Relaxed structures from a DFT study of one C atom on free-standing monolayer 1H-WS2 with one S vacancy in the upper face

They can include metastable forms, forms that only their symmetry keeps from distorting, and reference structures, such as a clean host or a free molecule. Many lattices were held, and may come from another functional. Learned potentials proposed many of the starting structures, and made any amorphous part.

A sheet (1 C, 53 S and 27 W atoms), relaxed in r2SCAN+rVV10:
81
Lattice="14.2861 8.2481 0 -14.2861 8.2481 0 0 0 17" pbc="T T F"
S -1.638 2.733 6.815
S 11.1 8.299 6.815
S -0.073 0.041 6.867
S -4.795 2.767 7.028
S 1.618 2.775 6.962
S -9.55 5.513 7.027
S -6.368 5.502 7.034
S -3.184 5.469 7.016
S -0.01 5.475 6.989
S 3.192 5.513 6.998
S 6.364 5.513 7.013
S 9.539 5.518 6.989
S -7.947 8.248 7.02
S -4.772 8.23 7.022
S -1.594 8.227 7.013
S 1.591 8.247 7.009
S -11.13 8.264 6.981
S 4.772 8.265 7.022
S 7.958 8.27 7.017
S -9.51 11 7.004
S -6.347 10.994 7.01
S -3.179 10.974 6.998
S 0.004 10.983 7.004
S 3.168 11.005 7.02
S 6.336 11.011 7.034
S -1.595 13.706 6.962
S 1.564 13.754 6.981
C -1.694 0.978 7.151
W 1.527 0.976 8.508
W 0.002 3.621 8.534
W -3.136 14.683 8.534
W -0.083 14.685 8.508
W -3.189 3.626 8.572
W -6.364 3.673 8.596
W 3.186 3.676 8.552
W 6.357 3.673 8.566
W -11.168 6.447 8.556
W -7.959 6.427 8.587
W -4.762 6.399 8.585
W -1.589 6.382 8.566
W 1.585 6.401 8.554
W 4.77 6.426 8.571
W 7.964 6.432 8.567
W -9.545 9.173 8.561
W -6.357 9.163 8.578
W -3.181 9.151 8.571
W -0.003 9.153 8.566
W 3.172 9.171 8.577
W 6.363 9.172 8.585
W 9.551 9.196 8.573
W -4.751 11.922 8.554
W -1.591 11.898 8.552
W 1.569 11.927 8.561
W 4.741 11.926 8.587
W -1.123 0.647 9.035
S -4.755 2.745 10.145
S 1.571 2.733 10.099
S 4.761 2.755 10.122
S -9.576 5.528 10.128
S -3.165 5.46 10.138
S 0.005 5.456 10.105
S 3.174 5.499 10.121
S 6.368 5.51 10.122
S -4.766 8.241 10.136
S -1.589 8.225 10.122
S 1.582 8.231 10.123
S -11.218 8.283 10.102
S -7.965 8.263 10.138
S 4.766 8.255 10.136
S 7.974 8.257 10.138
S -6.338 11.01 10.124
S -3.176 10.997 10.121
S -0.006 10.994 10.122
S 3.147 11.013 10.138
S -4.723 13.763 10.105
S -1.582 13.768 10.099
S 1.503 13.82 10.102
S -1.514 2.709 10.185
S -6.364 5.508 10.15
S 11.183 8.204 10.185
S 6.333 11.004 10.15

A sheet (1 C, 53 S and 27 W atoms, net moment 2 μB), relaxed in r2SCAN+rVV10:
81
Lattice="14.2861 8.2481 0 -14.2861 8.2481 0 0 0 17" pbc="T T F"
C -0.001 0.03 6.031
S 0 0.022 7.743
S -4.766 2.773 7.843
S -1.604 2.757 7.793
S 1.603 2.756 7.795
S 4.764 2.772 7.844
S -9.526 5.521 7.831
S -6.351 5.521 7.849
S -3.179 5.517 7.845
S -0.001 5.518 7.833
S 3.177 5.516 7.844
S 6.348 5.521 7.848
S 9.524 5.521 7.829
S -11.116 8.291 7.793
S -7.94 8.273 7.845
S -1.59 8.268 7.846
S 1.587 8.268 7.846
S 7.938 8.274 7.843
S 11.114 8.292 7.791
S -6.35 11.018 7.847
S -3.171 11.018 7.84
S -0.001 11.015 7.838
S 3.17 11.018 7.84
S 6.348 11.018 7.847
S -1.569 13.763 7.787
S 1.567 13.763 7.788
S -4.764 8.269 7.854
S 4.762 8.269 7.853
W -1.542 0.911 9.312
W 1.539 0.91 9.314
W -0.001 14.737 9.309
W -0.001 3.65 9.361
W -6.35 3.687 9.407
W -3.166 3.672 9.395
W 3.164 3.672 9.395
W 6.348 3.687 9.407
W -7.947 6.44 9.401
W -4.762 6.432 9.411
W -1.588 6.428 9.401
W 1.586 6.428 9.401
W 4.76 6.432 9.41
W 7.944 6.44 9.399
W -11.145 6.455 9.357
W 11.143 6.455 9.356
W -9.543 9.185 9.395
W -6.355 9.187 9.411
W -3.172 9.19 9.408
W -0.001 9.187 9.403
W 3.17 9.189 9.408
W 6.353 9.187 9.409
W 9.541 9.185 9.393
W -4.755 11.94 9.398
W 4.753 11.94 9.399
W -1.58 11.952 9.389
W 1.578 11.952 9.389
S -1.544 2.696 10.918
S 1.542 2.696 10.919
S -9.562 5.539 10.94
S -0.001 5.48 10.942
S 9.56 5.54 10.938
S -11.199 8.266 10.918
S 11.197 8.266 10.916
S -1.546 13.844 10.914
S 1.543 13.843 10.914
S -4.751 2.763 10.96
S 4.749 2.764 10.96
S -6.359 5.521 10.966
S -3.166 5.503 10.963
S 3.164 5.503 10.963
S 6.357 5.522 10.965
S -7.958 8.27 10.963
S -4.762 8.271 10.969
S -1.585 8.264 10.963
S 1.583 8.264 10.963
S 4.76 8.27 10.969
S 7.957 8.27 10.961
S -6.344 11.026 10.964
S -3.163 11.038 10.958
S -0.001 11.035 10.955
S 3.161 11.037 10.959
S 6.342 11.025 10.964

A sheet (1 C, 53 S and 27 W atoms), relaxed in r2SCAN+rVV10:
81
Lattice="14.2861 8.2481 0 -14.2861 8.2481 0 0 0 17" pbc="T T F"
S -0.002 0.001 6.855
S -4.759 2.747 7.014
S 4.757 2.747 7.015
S -1.591 2.78 6.982
S 1.589 2.78 6.982
S -9.503 5.486 7.006
S -6.34 5.494 7.021
S -3.175 5.51 7.017
S -0.001 5.524 7.006
S 3.173 5.511 7.018
S 6.338 5.494 7.021
S 9.501 5.486 7.007
S -11.085 8.235 6.983
S -7.928 8.242 7.017
S -4.763 8.248 7.025
S 4.761 8.248 7.025
S 7.926 8.241 7.017
S 11.083 8.235 6.982
S -1.59 8.259 7.021
S 1.588 8.259 7.021
S -6.359 10.991 7.021
S -3.186 10.992 7.018
S -0.001 11.002 7.015
S 3.184 10.992 7.018
S 6.357 10.99 7.021
S -1.613 13.729 6.983
S 1.61 13.729 6.984
W -1.569 0.905 8.504
W 1.566 0.905 8.504
W -0.001 3.679 8.549
W -0.001 14.687 8.506
W -6.341 3.66 8.579
W -3.164 3.669 8.563
W 3.162 3.669 8.564
W 6.339 3.661 8.58
W -11.101 6.409 8.55
W -7.931 6.409 8.577
W -4.759 6.414 8.584
W -1.587 6.424 8.577
W 1.585 6.424 8.577
W 4.757 6.415 8.584
W 7.929 6.409 8.577
W 11.099 6.409 8.55
W -9.528 9.153 8.564
W -6.353 9.161 8.584
W -3.178 9.168 8.584
W -0.001 9.175 8.58
W 3.175 9.168 8.584
W 6.351 9.161 8.584
W 9.526 9.153 8.564
W -4.772 11.91 8.577
W -1.598 11.921 8.564
W 1.595 11.922 8.564
W 4.77 11.91 8.577
C -0.001 0 9.406
S -4.744 2.738 10.128
S -1.562 2.72 10.098
S 1.56 2.72 10.098
S 4.742 2.738 10.129
S -9.525 5.499 10.13
S -6.345 5.493 10.141
S -3.166 5.494 10.137
S -0.002 5.498 10.129
S 3.164 5.494 10.137
S 6.343 5.493 10.142
S 9.523 5.499 10.13
S -11.151 8.24 10.099
S -7.946 8.241 10.137
S -4.763 8.248 10.145
S 4.761 8.248 10.145
S 7.945 8.242 10.137
S 11.149 8.24 10.098
S -1.586 8.255 10.142
S 1.584 8.255 10.142
S -6.358 10.996 10.142
S -3.177 11.008 10.138
S -0.001 11.019 10.129
S 3.175 11.008 10.137
S 6.356 10.996 10.141
S -1.576 13.784 10.099
S 1.574 13.784 10.099

A sheet (1 C, 53 S and 27 W atoms), relaxed in r2SCAN+rVV10:
81
Lattice="14.2861 8.2481 0 -14.2861 8.2481 0 0 0 17" pbc="T T F"
S 1.744 13.657 6.806
S -9.433 5.484 6.946
S -11.065 8.267 6.944
S 1.571 2.7 7.019
S -4.784 2.788 6.99
S -1.618 2.752 6.996
S 4.757 2.754 7.033
S -6.306 5.532 6.992
S -3.164 5.523 7.029
S 3.141 5.462 7.036
S 6.326 5.481 7.031
S 9.514 5.517 7.031
S 1.549 8.218 7.036
S 4.724 8.2 7.005
S 7.865 8.232 6.994
S 14.258 8.24 7.014
S -7.9 8.282 7.007
S -4.725 8.291 7.048
S 10.965 8.277 6.966
S 3.195 10.935 6.974
S -6.326 11.022 7.049
S -0.028 11.005 7.038
S 6.352 10.981 6.971
S -0.018 5.455 7.058
S -1.59 8.259 7.063
S -3.128 11.05 7.072
S -1.563 13.814 7.059
W -6.367 3.688 8.542
W -11.041 6.382 8.477
W -7.897 6.428 8.542
W -12.658 9.026 8.495
W 1.637 11.893 8.526
W 4.779 11.899 8.519
W 0.341 14.54 8.484
W -0.028 3.59 8.593
W 3.151 3.627 8.591
W -3.196 3.678 8.569
W 6.345 3.662 8.599
W -4.744 6.438 8.588
W -1.591 6.409 8.612
W 1.568 6.385 8.605
W 4.731 6.386 8.589
W 7.904 6.418 8.586
W 11.027 6.52 8.598
W 3.163 9.133 8.567
W 12.468 9.122 8.555
W -9.515 9.15 8.569
W -6.332 9.183 8.597
W -3.154 9.204 8.627
W -0.002 9.175 8.61
W 6.301 9.156 8.551
W 9.415 9.202 8.557
W -4.742 11.952 8.614
W -1.545 12.001 8.6
C -1.094 15.633 9.271
S 1.554 2.587 10.103
S -1.637 2.678 10.133
S -4.814 2.792 10.117
S -9.479 5.488 10.071
S -6.347 5.509 10.12
S -11.124 8.164 10.096
S -7.931 8.24 10.13
S 4.736 8.232 10.133
S 7.853 8.263 10.128
S -9.538 10.971 10.145
S 3.203 10.981 10.098
S 6.334 11.002 10.099
S 0.041 11.052 10.14
S 1.761 13.714 10.125
S -0.012 5.439 10.156
S -3.183 5.494 10.157
S 3.147 5.457 10.16
S 6.326 5.493 10.154
S 9.499 5.535 10.167
S 1.584 8.236 10.154
S -4.752 8.268 10.164
S -1.577 8.254 10.177
S 10.888 8.335 10.191
S -6.34 11.012 10.161
S -3.127 11.078 10.174
S -1.467 14.097 10.194

A sheet (1 C, 53 S and 27 W atoms), relaxed in r2SCAN+rVV10:
81
Lattice="14.2861 8.2481 0 -14.2861 8.2481 0 0 0 17" pbc="T T F"
S -1.724 13.762 6.697
S -0.059 16.421 6.689
S -1.624 2.745 6.826
S 10.914 8.297 6.753
S 1.595 2.704 6.868
S -4.815 2.783 6.918
S -3.181 5.499 6.927
S -0.005 5.481 6.917
S 3.158 5.495 6.937
S 6.302 5.496 6.939
S 9.416 5.485 6.865
S -1.577 8.257 6.947
S 7.851 8.263 6.924
S -9.521 10.984 6.945
S -6.359 10.986 6.942
S -3.156 11.024 6.925
S -9.499 5.484 7.007
S -6.35 5.507 6.974
S -11.037 8.204 6.951
S -7.917 8.239 6.977
S -4.752 8.252 6.955
S 1.584 8.257 6.97
S 4.725 8.259 6.975
S 0.036 11.03 6.985
S 3.156 11.028 7.027
S 6.318 11.008 6.991
S 1.547 13.823 7.162
C -1.03 15.143 7.518
W 12.641 9.064 8.246
W 11.027 6.455 8.343
W -0.017 3.589 8.422
W -12.668 9.064 8.433
W 9.475 9.178 8.443
W -3.174 3.632 8.451
W 3.157 3.644 8.473
W -6.353 3.671 8.528
W 6.341 3.667 8.502
W -4.742 6.412 8.515
W -1.588 6.394 8.485
W 1.57 6.391 8.499
W 4.732 6.407 8.515
W 7.902 6.421 8.475
W -9.505 9.168 8.527
W -6.334 9.169 8.521
W -3.164 9.188 8.497
W -0.005 9.173 8.524
W 6.322 9.162 8.533
W -4.764 11.938 8.471
W -1.563 11.959 8.484
W -11.025 6.408 8.604
W -7.909 6.417 8.556
W 3.159 9.163 8.552
W 1.577 11.917 8.606
W 4.766 11.918 8.581
W 0.43 15.059 8.849
S -1.561 2.562 9.927
S 11.16 8.232 9.925
S 1.536 2.64 9.99
S -3.147 5.446 10.046
S -0.019 5.413 10.018
S 9.544 5.54 9.995
S 9.55 10.976 10.041
S -3.155 11.055 10.035
S -1.546 13.895 9.957
S 4.745 2.768 10.063
S -6.307 5.499 10.097
S 3.14 5.458 10.06
S 6.341 5.5 10.059
S -1.596 8.233 10.057
S 1.559 8.217 10.082
S 4.745 8.226 10.096
S 7.943 8.242 10.053
S -11.133 8.272 10.098
S -7.913 8.27 10.1
S -4.73 8.26 10.07
S -6.333 11.023 10.055
S -0.054 11.008 10.095
S 3.174 10.976 10.14
S 6.368 10.983 10.11
S -9.449 5.493 10.156
S 1.697 13.728 10.311

A sheet (1 C, 53 S and 27 W atoms), relaxed in r2SCAN+rVV10:
81
Lattice="14.2861 8.2481 0 -14.2861 8.2481 0 0 0 17" pbc="T T F"
S -1.604 2.83 6.86
S 1.612 2.753 6.921
S -14.246 8.269 6.875
S -11.094 8.265 6.922
S 11.055 8.278 6.939
S -4.846 13.697 6.911
S -1.587 13.68 6.939
S 1.649 13.69 6.862
S -4.77 2.762 6.979
S -9.498 5.489 6.964
S -6.343 5.503 6.981
S -3.182 5.522 6.977
S 0.006 5.524 6.962
S 3.175 5.497 6.977
S 6.326 5.489 6.988
S -7.937 8.246 6.978
S 1.597 8.25 6.98
S 4.765 8.239 6.99
S 7.925 8.245 6.985
S -4.768 8.252 6.989
S -1.588 8.257 6.984
S -9.525 10.995 6.978
S -6.368 10.979 6.987
S -3.182 10.986 6.984
S 0.01 10.982 6.979
S 3.193 10.978 6.979
S 6.358 10.99 6.986
W 1.572 0.906 8.427
W -1.532 1.084 8.442
W 0.173 14.626 8.444
W -6.346 3.674 8.542
W -3.153 3.679 8.523
W 0.003 3.66 8.489
W 3.166 3.655 8.528
W -11.115 6.418 8.491
W -7.934 6.415 8.536
W -4.764 6.422 8.547
W -1.585 6.421 8.534
W 1.591 6.415 8.535
W 4.748 6.407 8.55
W 7.924 6.394 8.54
C 12.721 7.344 8.518
W -9.537 9.159 8.529
W -6.362 9.154 8.549
W -3.179 9.164 8.548
W 0.011 9.16 8.541
W 3.181 9.157 8.547
W 6.349 9.159 8.549
W 9.512 9.181 8.53
W -7.951 11.904 8.547
W -4.785 11.91 8.539
W -1.578 11.891 8.529
W 1.611 11.924 8.524
W 4.769 11.911 8.536
W -3.321 14.577 8.504
S 1.544 2.679 10.047
S -11.194 8.245 10.048
S 4.741 2.736 10.098
S -4.746 2.758 10.09
S -1.541 2.774 10.1
S -9.535 5.511 10.078
S -6.351 5.503 10.105
S -3.166 5.501 10.095
S 0.007 5.481 10.075
S 3.156 5.479 10.102
S 6.333 5.489 10.106
S -7.962 8.24 10.102
S -4.766 8.25 10.111
S -1.581 8.247 10.101
S 1.592 8.242 10.104
S 4.763 8.24 10.112
S 7.946 8.242 10.099
S 11.151 8.281 10.054
S -6.364 10.984 10.106
S -3.174 11.004 10.098
S 0.017 11.003 10.09
S 3.182 11 10.097
S 6.353 11 10.103
S -4.814 13.714 10.14
S -1.539 13.76 10.055
S 1.632 13.773 10.102
